Relaxed crystal structures

WN (P-6m2), no spin, relaxed in r2SCAN:
{"group": "P-6m2", "cell": {"a": 2.851, "c": 2.893}, "sites": [["W", "1a", 0, 0, 0], ["N", "1d", "1/3", "2/3", 0.5]]}

ScHfN2 (I41/amd), relaxed in r2SCAN:
{"group": "I4_1/amd", "origin": 2, "cell": {"a": 4.501, "c": 27.05}, "sites": [["Sc", "4a", 0, 0.75, 0.125], ["Sc", "8e", 0, 0.25, 0.0419], ["Hf", "4b", 0, 0.25, 0.375], ["Hf", "8e", 0, 0.25, 0.2086], ["N", "8e", 0, 0.25, 0.1255], ["N", "8e", 0, 0.25, 0.2918], ["N", "8e", 0, 0.25, 0.7917]]}
